Relaxed point defects in Ga2AlTlAs4 (I-4)

Each is one defect in a periodic cell, named by the atoms that it adds and removes. Nearby atoms may have rearranged, and its site needn't be the most stable one. Unless it was free, the lattice is the bulk crystal's, which may come from another functional.

Tl in place of one As atom (Al6As23Ga12Tl7, charge -1, atomic moments summing to 0.6 μB), loosely relaxed in r2SCAN:
48
Lattice="2.9072 -8.7217 -5.7894 2.9072 8.7217 -5.7894 8.7217 -2.9072 5.7894" pbc="T T T"
Ga 5.816 0.009 -11.565
Ga 5.838 -2.992 -8.754
Tl 8.71 0.034 -8.627
As 4.447 -4.264 -7.16
As 7.113 -1.607 -7.231
As 4.411 1.549 -7.206
Al 5.626 -0.166 -5.925
Al 5.792 -5.816 -5.785
Ga 8.675 -2.886 -5.814
Al 11.594 0.018 -5.795
Al 5.82 5.816 -5.766
Ga 2.978 2.925 -5.743
Tl 7.469 1.16 -4.772
As 4.253 -7.154 -4.4
As 13.199 -4.467 -4.42
As 7.347 -4.443 -4.442
As 4.155 -1.403 -4.438
As 9.998 -1.31 -4.434
As 4.366 4.393 -4.38
Ga 8.774 -5.798 -2.98
Tl 11.604 -2.879 -2.96
Ga 2.915 -5.793 -2.874
Tl 5.808 -2.864 -2.933
Ga 2.9 0.003 -2.861
Tl 6.032 2.727 -2.857
Tl 11.62 2.908 -2.876
Ga 8.719 5.82 -2.869
Ga 8.734 0.006 -2.73
As 7.451 -7.111 -1.432
As 4.296 -4.401 -1.378
As 10.074 -4.432 -1.397
As 10.069 -10.258 -1.339
As 1.544 -1.36 -1.341
As 7.336 -1.382 -1.306
As 4.237 1.365 -1.325
As 10.127 1.369 -1.291
As 7.372 4.502 -1.311
Ga 11.561 -5.852 -0.018
Ga 5.957 -5.704 -0.043
Al 8.773 -2.876 0.024
Ga 5.768 -0.002 0.031
Al 8.744 2.948 -0.002
As 7.212 1.548 1.327
As 10.233 -7.383 1.381
As 7.244 -4.188 1.396
As 4.438 -1.541 1.416
As 10.305 -1.52 1.387
Tl 8.712 -0.003 2.908

As in place of one Ga atom (Al16As65Ga31Tl16, charge +2), relaxed in r2SCAN:
128
Lattice="0 -11.6289 -11.5787 -11.6289 0 -11.5787 11.6289 0 -11.5787" pbc="T T T"
As -1.397 -10.109 -30.327
Ga 2.93 -8.78 -28.933
As -4.236 -10.283 -27.593
As 1.564 -10.282 -27.56
As -1.563 -7.157 -27.558
Tl 0 -8.721 -26.051
Ga -8.723 -11.627 -26.035
Ga -2.899 -11.622 -26.032
Ga 2.901 -5.821 -26.032
As -7.371 -10.263 -24.516
As -1.548 -10.261 -24.522
As 4.266 -10.258 -24.524
As -4.267 -7.181 -24.525
As 1.545 -7.179 -24.522
As -1.543 -4.451 -24.524
Ga -5.806 -11.62 -23.163
Ga 0 -11.622 -23.157
Al 8.699 -8.774 -23.163
Al -2.904 -8.717 -23.152
Al 2.902 -8.723 -23.151
Ga -0.002 -5.818 -23.157
Ga 5.805 -5.822 -23.162
Al 2.901 -2.916 -23.157
As -10.242 -10.113 -21.779
As -4.463 -10.069 -21.793
As 1.341 -10.064 -21.79
As 7.129 -10.065 -21.789
As -7.126 -7.379 -21.792
As -1.34 -7.379 -21.792
As 4.465 -7.375 -21.793
As -4.469 -4.255 -21.785
As 1.348 -4.26 -21.793
As -1.342 -1.593 -21.788
Tl -2.9 -11.622 -20.283
Tl 2.903 -11.625 -20.297
Tl -2.902 -5.82 -20.296
Tl 2.901 -5.823 -20.284
Ga -5.785 -8.721 -20.242
Ga 0 -8.721 -20.243
Ga 5.787 -8.723 -20.242
Tl 8.663 -5.755 -20.211
Ga -5.814 -2.907 -20.245
Ga 0.004 -2.935 -20.242
Ga 5.815 -2.907 -20.234
Tl 2.968 -0.063 -20.211
As -10.234 -7.327 -18.751
As -7.144 -10.09 -18.734
As -1.361 -10.084 -18.735
As 4.443 -10.091 -18.733
As -4.446 -7.35 -18.734
As 1.359 -7.357 -18.735
As 7.141 -7.349 -18.732
As -7.175 -4.269 -18.722
As -1.364 -4.281 -18.735
As 4.445 -4.275 -18.742
As 1.362 -1.568 -18.731
As -4.456 -1.543 -18.72
Al -0.003 -11.623 -17.367
Al 5.806 -11.621 -17.364
Ga -2.903 -8.72 -17.373
Ga 2.901 -8.72 -17.373
Ga 8.695 -8.657 -17.351
Al -5.809 -5.821 -17.364
Al 0.001 -5.818 -17.367
Al 11.572 -5.797 -17.355
Ga -2.899 -2.914 -17.371
Ga 2.917 -2.918 -17.356
Ga 8.709 -2.892 -17.356
Al 0.054 -0.012 -17.355
Al 5.83 -0.011 -17.35
Al 5.794 -5.799 -17.349
As -4.241 -10.282 -16.001
As 1.568 -10.288 -16.004
As -7.392 -7.161 -16.013
As -1.566 -7.156 -16.002
As 4.241 -7.161 -15.999
As -10.063 -4.49 -16.022
As -4.25 -4.468 -15.999
As 1.563 -4.476 -16.001
As 7.372 -4.464 -16.001
As -7.377 -1.348 -15.997
As -1.564 -1.324 -16.02
As 4.256 -1.348 -16
Tl -5.809 -8.737 -14.497
Tl 0.002 -8.722 -14.529
Tl 5.813 -8.706 -14.498
Ga -2.904 -5.818 -14.456
Ga 2.914 -5.805 -14.453
Tl -5.813 -2.909 -14.502
Tl 0.015 -2.903 -14.505
Tl 5.815 -2.906 -14.495
Ga 8.716 -0.008 -14.454
Ga 8.709 -5.801 -14.449
Ga 2.92 -0.01 -14.449
As -1.54 -10.255 -12.959
As 1.539 -7.185 -12.959
As -7.361 -4.449 -12.955
As -4.27 -1.365 -12.956
As -4.257 -7.179 -12.935
As -1.547 -4.451 -12.943
As 4.27 -4.442 -12.945
As -10.083 -1.361 -12.943
As 1.54 -1.358 -12.947
As 7.358 -1.367 -12.945
Al 2.931 -8.668 -11.587
Ga 0.054 -5.781 -11.6
Ga 5.825 -5.801 -11.592
Al -2.903 -2.898 -11.579
Al 2.916 -2.89 -11.587
Al 8.71 -2.92 -11.585
Ga 5.802 -0.009 -11.591
Ga 11.573 -0.029 -11.599
As -1.383 -7.331 -10.2
As -4.477 -4.248 -10.226
As 1.343 -4.219 -10.209
As -7.15 -1.568 -10.229
As -1.348 -1.555 -10.217
As 4.47 -1.56 -10.208
Tl 2.971 -5.754 -8.784
Tl 8.661 -0.061 -8.779
As 0.002 -8.722 -8.684
Ga -0.004 -2.877 -8.663
As -1.365 -4.242 -7.153
As -4.448 -1.535 -7.162
As 1.362 -1.53 -7.156
Ga 2.897 -2.898 -5.794
As -1.562 -1.338 -4.421
Tl -0.014 -2.911 -2.925

As in place of one Al atom (Al15As65Ga32Tl16, charge +2), relaxed in r2SCAN:
128
Lattice="0 -11.6289 -11.5787 -11.6289 0 -11.5787 11.6289 0 -11.5787" pbc="T T T"
As -1.4 -10.107 -30.35
Ga -2.934 -8.708 -28.885
As -4.272 -10.281 -27.568
As -1.567 -7.142 -27.577
As 1.539 -10.253 -27.539
Ga -2.911 -11.569 -26.017
Tl -0.072 -8.667 -26.008
Ga -2.919 -5.804 -26.023
Ga 2.909 -5.812 -26.039
As -7.359 -10.27 -24.526
As -1.549 -10.259 -24.484
As 4.254 -10.254 -24.544
As -4.268 -7.178 -24.518
As 1.558 -7.174 -24.517
As -1.54 -4.445 -24.53
Ga -5.8 -11.623 -23.168
Ga -5.814 -5.815 -23.153
Ga -0.007 -5.806 -23.151
Al -2.919 -8.706 -23.129
Al 2.904 -8.729 -23.145
As -10.285 -10.067 -21.822
As -4.466 -10.073 -21.779
As 1.349 -10.067 -21.777
As 7.147 -10.057 -21.794
As -7.154 -7.381 -21.79
As -1.335 -7.375 -21.781
As 4.477 -7.383 -21.794
As -4.47 -4.253 -21.787
As 1.36 -4.247 -21.774
As -1.338 -1.568 -21.823
Tl -8.654 -11.552 -20.353
Tl -2.896 -11.625 -20.279
Ga -11.574 -8.718 -20.26
Tl -2.92 -5.828 -20.299
Tl 2.908 -5.835 -20.287
Ga -0.05 -2.919 -20.261
Ga -5.8 -8.71 -20.246
Ga 0.001 -8.725 -20.234
Ga 5.806 -8.727 -20.234
Ga -5.823 -2.924 -20.242
Ga 5.829 -2.907 -20.235
As 1.406 -1.526 -18.776
As -7.153 -10.085 -18.727
As -1.359 -10.088 -18.73
As 4.447 -10.09 -18.734
As -4.448 -7.353 -18.726
As 1.366 -7.358 -18.733
As 7.189 -7.36 -18.745
As -10.269 -7.34 -18.743
As -7.179 -4.279 -18.725
As -1.357 -4.293 -18.743
As 4.442 -4.269 -18.746
As -4.471 -1.546 -18.724
Al 5.796 -11.626 -17.36
Ga -8.712 -8.7 -17.425
Ga -2.902 -8.723 -17.37
Ga 2.906 -8.726 -17.367
Al -5.813 -5.817 -17.361
Al 0.001 -5.83 -17.365
Al 5.815 -5.815 -17.355
Ga -2.912 -2.932 -17.421
As 0.004 -0.004 -17.371
Ga 2.935 -2.921 -17.308
As -4.243 -10.284 -16.001
As 1.567 -10.287 -16.003
As -7.382 -7.178 -15.993
As -1.56 -7.163 -15.999
As 4.255 -7.167 -16.003
As -10.064 -4.472 -16.001
As -4.239 -4.458 -15.994
As 1.572 -4.492 -16.001
As 7.378 -4.466 -16.003
As -7.38 -1.35 -16
As -1.534 -1.381 -15.955
As 4.277 -1.351 -15.989
Tl -5.798 -8.727 -14.502
Tl 0.008 -8.728 -14.508
Tl 5.802 -8.706 -14.472
Ga -2.904 -5.824 -14.458
Tl -5.825 -2.909 -14.503
Tl 5.832 -2.927 -14.473
Ga -8.721 -0.001 -14.459
Ga 8.726 -0.004 -14.458
Ga 2.924 -5.829 -14.444
Tl 0.081 -2.969 -14.427
Ga 2.917 -0.063 -14.436
As -1.547 -10.259 -12.955
As 1.542 -7.185 -12.952
As -10.079 -1.373 -12.957
As -4.251 -1.378 -12.967
As -4.268 -7.181 -12.944
As -7.357 -4.452 -12.947
As -1.555 -4.457 -12.938
As 4.27 -4.452 -12.939
As 1.553 -1.371 -12.905
As 7.361 -1.361 -12.946
Al -2.904 -8.727 -11.58
Al 2.92 -8.711 -11.59
Ga -5.813 -5.816 -11.582
Ga 0.009 -5.826 -11.571
Al -8.722 -2.907 -11.583
Al -2.901 -2.902 -11.568
Al 8.711 -2.92 -11.59
Ga 5.803 -0.008 -11.586
Al 2.921 -2.925 -11.549
Ga 0.001 -0.001 -11.547
As -1.352 -7.39 -10.195
As -4.47 -4.252 -10.215
As 1.34 -4.259 -10.2
As -7.139 -1.58 -10.221
As -1.343 -1.566 -10.201
As 4.472 -1.562 -10.2
Tl 8.665 -0.083 -8.768
Tl -2.9 -5.8 -8.708
Tl 2.927 -5.807 -8.72
Ga 0.004 -2.908 -8.656
Tl 2.903 -0.01 -8.699
As -1.364 -4.272 -7.155
As -4.444 -1.541 -7.156
As 1.361 -1.543 -7.151
Al 0.001 -5.801 -5.786
Ga -2.905 -2.905 -5.788
Ga 2.903 -2.908 -5.791
Al -5.793 -0.005 -5.781
Al 0.001 -0.001 -5.784
As -1.562 -1.346 -4.423
Tl -0.002 -2.907 -2.93
Ga 0.002 -0.002 -0.038
